Relaxed structures from a DFT study of ZrCl4 adsorbed on bare Ru(0001)

They can include metastable forms and reference structures, such as a clean host or a free molecule. Learned potentials proposed many of the starting structures, and made any amorphous part.

A slab (Cl4Ru64Zr), relaxed in r2SCAN+rVV10 with the first 32 atoms held:
69
Lattice="10.788 0 0 -5.394 9.3427 0 0 0 27" pbc="T T F"
Ru 0 1.557 5
Ru 2.697 1.557 5
Ru 5.394 1.557 5
Ru 8.091 1.557 5
Ru -1.349 3.893 5
Ru 1.349 3.893 5
Ru 4.045 3.893 5
Ru 6.743 3.893 5
Ru -2.697 6.229 5
Ru 0 6.229 5
Ru 2.697 6.229 5
Ru 5.394 6.229 5
Ru -4.045 8.564 5
Ru -1.349 8.564 5
Ru 1.349 8.564 5
Ru 4.045 8.564 5
Ru 1.349 0.779 7.126
Ru 4.045 0.779 7.126
Ru 6.743 0.779 7.126
Ru 9.44 0.779 7.126
Ru 0 3.114 7.126
Ru 2.697 3.114 7.126
Ru 5.394 3.114 7.126
Ru 8.091 3.114 7.126
Ru -1.349 5.45 7.126
Ru 1.349 5.45 7.126
Ru 4.045 5.45 7.126
Ru 6.743 5.45 7.126
Ru -2.697 7.786 7.126
Ru 0 7.786 7.126
Ru 2.697 7.786 7.126
Ru 5.394 7.786 7.126
Ru -0.02 1.564 9.21
Ru 2.732 1.564 9.209
Ru 1.356 3.885 9.25
Ru 5.393 6.22 9.247
Ru -4.039 8.54 9.198
Ru 1.356 8.562 9.248
Ru 5.406 1.549 9.264
Ru 8.096 1.548 9.263
Ru -1.343 3.888 9.255
Ru 4.056 3.888 9.255
Ru 6.75 3.885 9.277
Ru -2.682 6.219 9.251
Ru 0.006 6.229 9.25
Ru 2.708 6.228 9.254
Ru -1.345 8.562 9.272
Ru 4.056 8.561 9.273
Ru 1.354 0.785 11.184
Ru 6.745 0.775 11.294
Ru 0.023 3.15 11.328
Ru 2.683 3.149 11.324
Ru 5.42 3.116 11.299
Ru 8.074 3.117 11.298
Ru -1.347 5.447 11.283
Ru 4.049 5.447 11.284
Ru 6.746 5.407 11.289
Ru 1.354 5.485 11.286
Ru -2.699 7.758 11.316
Ru 0.022 7.774 11.295
Ru 2.679 7.772 11.297
Ru 5.402 7.759 11.316
Ru 4.059 0.774 11.366
Ru 9.433 0.772 11.368
Zr 1.336 0.706 13.54
Cl 1.347 3.28 13.574
Cl -4.052 7.474 13.555
Cl 3.83 0.744 13.893
Cl 9.631 0.752 13.892

A slab (Cl4Ru64Zr), relaxed in r2SCAN+rVV10 with the first 32 atoms held:
69
Lattice="10.788 0 0 -5.394 9.3427 0 0 0 27" pbc="T T F"
Ru 0 1.557 5
Ru 2.697 1.557 5
Ru 5.394 1.557 5
Ru 8.091 1.557 5
Ru -1.349 3.893 5
Ru 1.349 3.893 5
Ru 4.045 3.893 5
Ru 6.743 3.893 5
Ru -2.697 6.229 5
Ru 0 6.229 5
Ru 2.697 6.229 5
Ru 5.394 6.229 5
Ru -4.045 8.564 5
Ru -1.349 8.564 5
Ru 1.349 8.564 5
Ru 4.045 8.564 5
Ru 1.349 0.779 7.126
Ru 4.045 0.779 7.126
Ru 6.743 0.779 7.126
Ru 9.44 0.779 7.126
Ru 0 3.114 7.126
Ru 2.697 3.114 7.126
Ru 5.394 3.114 7.126
Ru 8.091 3.114 7.126
Ru -1.349 5.45 7.126
Ru 1.349 5.45 7.126
Ru 4.045 5.45 7.126
Ru 6.743 5.45 7.126
Ru -2.697 7.786 7.126
Ru 0 7.786 7.126
Ru 2.697 7.786 7.126
Ru 5.394 7.786 7.126
Ru -0.016 1.571 9.21
Ru 2.721 1.563 9.198
Ru 4.053 3.898 9.248
Ru 0.006 6.223 9.248
Ru -4.033 8.531 9.209
Ru 4.056 8.562 9.249
Ru 5.41 1.549 9.25
Ru 8.099 1.555 9.256
Ru -1.337 3.893 9.264
Ru 1.357 3.886 9.273
Ru 6.754 3.89 9.277
Ru -2.684 6.223 9.263
Ru 2.703 6.22 9.253
Ru 5.403 6.222 9.255
Ru -1.344 8.562 9.271
Ru 1.351 8.559 9.251
Ru 1.346 0.771 11.183
Ru 9.421 0.742 11.327
Ru 4.068 0.794 11.315
Ru 6.748 0.779 11.283
Ru 2.724 3.121 11.316
Ru 5.434 3.132 11.289
Ru 8.081 3.127 11.299
Ru -1.343 5.449 11.295
Ru 4.049 5.448 11.284
Ru 6.755 5.426 11.298
Ru 1.352 5.472 11.296
Ru 0.021 7.771 11.295
Ru 2.67 7.762 11.286
Ru 5.358 7.782 11.323
Ru 0.002 3.123 11.367
Ru -2.685 7.776 11.365
Zr 1.415 0.821 13.54
Cl 3.65 2.095 13.556
Cl 4.585 8.868 13.578
Cl 0.136 2.96 13.894
Cl -2.768 7.98 13.888

A slab (Cl4Ru64Zr), relaxed in r2SCAN+rVV10 with the first 32 atoms held:
69
Lattice="10.788 0 0 -5.394 9.3427 0 0 0 27" pbc="T T F"
Ru 0 1.557 5
Ru 2.697 1.557 5
Ru 5.394 1.557 5
Ru 8.091 1.557 5
Ru -1.349 3.893 5
Ru 1.349 3.893 5
Ru 4.045 3.893 5
Ru 6.743 3.893 5
Ru -2.697 6.229 5
Ru 0 6.229 5
Ru 2.697 6.229 5
Ru 5.394 6.229 5
Ru -4.045 8.564 5
Ru -1.349 8.564 5
Ru 1.349 8.564 5
Ru 4.045 8.564 5
Ru 1.349 0.779 7.126
Ru 4.045 0.779 7.126
Ru 6.743 0.779 7.126
Ru 9.44 0.779 7.126
Ru 0 3.114 7.126
Ru 2.697 3.114 7.126
Ru 5.394 3.114 7.126
Ru 8.091 3.114 7.126
Ru -1.349 5.45 7.126
Ru 1.349 5.45 7.126
Ru 4.045 5.45 7.126
Ru 6.743 5.45 7.126
Ru -2.697 7.786 7.126
Ru 0 7.786 7.126
Ru 2.697 7.786 7.126
Ru 5.394 7.786 7.126
Ru 1.352 3.887 9.248
Ru 4.056 3.891 9.248
Ru 6.743 3.882 9.246
Ru -2.695 6.194 9.217
Ru 0.003 6.226 9.249
Ru 2.707 6.225 9.249
Ru -4.067 8.572 9.22
Ru -1.316 8.575 9.186
Ru 4.046 8.557 9.248
Ru 2.704 1.549 9.25
Ru 0.01 1.553 9.265
Ru 5.402 1.554 9.267
Ru 8.102 1.553 9.276
Ru -1.341 3.888 9.267
Ru 5.407 6.226 9.269
Ru 1.357 8.56 9.27
Ru -2.694 7.778 11.166
Ru 1.381 0.82 11.331
Ru 4.026 0.781 11.327
Ru 6.766 0.786 11.3
Ru 9.412 0.786 11.298
Ru -0.001 3.108 11.29
Ru 2.705 3.146 11.285
Ru 5.39 3.1 11.289
Ru 8.09 3.079 11.298
Ru 1.375 5.434 11.285
Ru 4.026 5.433 11.287
Ru -1.296 5.451 11.328
Ru -0.004 7.762 11.329
Ru 2.689 7.784 11.288
Ru 6.732 5.4 11.363
Ru 5.353 7.793 11.366
Zr -3.198 7.502 13.507
Cl 2.761 0.683 13.616
Cl -0.723 6.75 13.623
Cl 6.919 5.105 13.816
Cl 5.172 8.094 13.815

A slab (Cl4Ru64Zr), relaxed in rev-vdW-DF2 with the first 32 atoms held:
69
Lattice="10.8452 0 0 -5.4226 9.3922 0 0 0 27.1431" pbc="T T F"
Ru 0 1.565 5.026
Ru 2.711 1.565 5.026
Ru 5.423 1.565 5.026
Ru 8.134 1.565 5.026
Ru -1.356 3.914 5.026
Ru 1.356 3.914 5.026
Ru 4.066 3.914 5.026
Ru 6.779 3.914 5.026
Ru -2.711 6.262 5.026
Ru 0 6.262 5.026
Ru 2.711 6.262 5.026
Ru 5.423 6.262 5.026
Ru -4.066 8.609 5.026
Ru -1.356 8.609 5.026
Ru 1.356 8.609 5.026
Ru 4.066 8.609 5.026
Ru 1.356 0.783 7.164
Ru 4.066 0.783 7.164
Ru 6.779 0.783 7.164
Ru 9.49 0.783 7.164
Ru 0 3.131 7.164
Ru 2.711 3.131 7.164
Ru 5.423 3.131 7.164
Ru 8.134 3.131 7.164
Ru -1.356 5.479 7.164
Ru 1.356 5.479 7.164
Ru 4.066 5.479 7.164
Ru 6.779 5.479 7.164
Ru -2.711 7.827 7.164
Ru 0 7.827 7.164
Ru 2.711 7.827 7.164
Ru 5.423 7.827 7.164
Ru 5.428 6.238 9.247
Ru 0.006 1.558 9.299
Ru 2.719 1.562 9.304
Ru 5.429 1.558 9.323
Ru 8.139 1.562 9.303
Ru -1.351 3.915 9.297
Ru 1.365 3.914 9.299
Ru 4.065 3.906 9.295
Ru 6.793 3.905 9.298
Ru -2.709 6.259 9.32
Ru 0.007 6.26 9.295
Ru 2.721 6.259 9.321
Ru -4.034 8.617 9.256
Ru -1.345 8.601 9.311
Ru 1.359 8.601 9.31
Ru 4.046 8.618 9.258
Ru 5.427 7.834 11.242
Ru 2.714 3.129 11.346
Ru 5.426 3.085 11.348
Ru 8.137 3.128 11.345
Ru 0.005 3.171 11.346
Ru 1.343 0.817 11.387
Ru 4.091 0.785 11.359
Ru 6.763 0.786 11.359
Ru 9.509 0.817 11.39
Ru -1.333 5.467 11.356
Ru 1.336 5.464 11.358
Ru 4.074 5.455 11.377
Ru 6.777 5.455 11.378
Ru -2.699 7.823 11.426
Ru 0.002 7.822 11.355
Ru 2.705 7.822 11.428
Cl -0.012 0.925 13.634
Cl 5.426 5.163 13.609
Zr 5.415 7.74 13.611
Cl -2.932 7.794 13.952
Cl 2.918 7.782 13.953

A slab (Cl4Ru64Zr), relaxed in vdW-DF2 with the first 32 atoms held:
69
Lattice="11.1785 0 0 -5.5893 9.6809 0 0 0 27.9774" pbc="T T F"
Ru 0 1.613 5.181
Ru 2.795 1.613 5.181
Ru 5.589 1.613 5.181
Ru 8.384 1.613 5.181
Ru -1.398 4.034 5.181
Ru 1.398 4.034 5.181
Ru 4.191 4.034 5.181
Ru 6.987 4.034 5.181
Ru -2.795 6.455 5.181
Ru 0 6.455 5.181
Ru 2.795 6.455 5.181
Ru 5.589 6.455 5.181
Ru -4.191 8.874 5.181
Ru -1.398 8.874 5.181
Ru 1.398 8.874 5.181
Ru 4.191 8.874 5.181
Ru 1.398 0.807 7.384
Ru 4.191 0.807 7.384
Ru 6.987 0.807 7.384
Ru 9.782 0.807 7.384
Ru 0 3.227 7.384
Ru 2.795 3.227 7.384
Ru 5.589 3.227 7.384
Ru 8.384 3.227 7.384
Ru -1.398 5.647 7.384
Ru 1.398 5.647 7.384
Ru 4.191 5.647 7.384
Ru 6.987 5.647 7.384
Ru -2.795 8.068 7.384
Ru 0 8.068 7.384
Ru 2.795 8.068 7.384
Ru 5.589 8.068 7.384
Ru 5.6 6.432 9.538
Ru -4.167 8.876 9.539
Ru 0.003 1.608 9.593
Ru 2.805 1.613 9.576
Ru 5.598 1.609 9.606
Ru 8.395 1.611 9.597
Ru -1.395 4.035 9.579
Ru 1.403 4.031 9.586
Ru 4.197 4.025 9.576
Ru 7.002 4.027 9.594
Ru -2.798 6.456 9.616
Ru 0 6.452 9.578
Ru 2.801 6.454 9.594
Ru -1.384 8.864 9.594
Ru 1.404 8.866 9.597
Ru 4.176 8.883 9.56
Ru 5.588 8.068 11.629
Ru 1.41 0.843 11.683
Ru 4.226 0.818 11.698
Ru 6.972 0.816 11.705
Ru 2.802 3.223 11.689
Ru 5.597 3.192 11.697
Ru 8.388 3.227 11.698
Ru 0.01 3.26 11.695
Ru -1.376 5.635 11.706
Ru 1.374 5.623 11.696
Ru 4.168 5.619 11.682
Ru 0.002 8.064 11.698
Ru 9.803 0.834 11.763
Ru 6.972 5.619 11.761
Ru 2.783 8.037 11.765
Ru -2.778 8.093 11.762
Zr 5.62 8.048 14.098
Cl 10.494 0.828 14.367
Cl 6.332 5.585 14.366
Cl 3.122 7.48 14.373
Cl -3.061 8.623 14.372
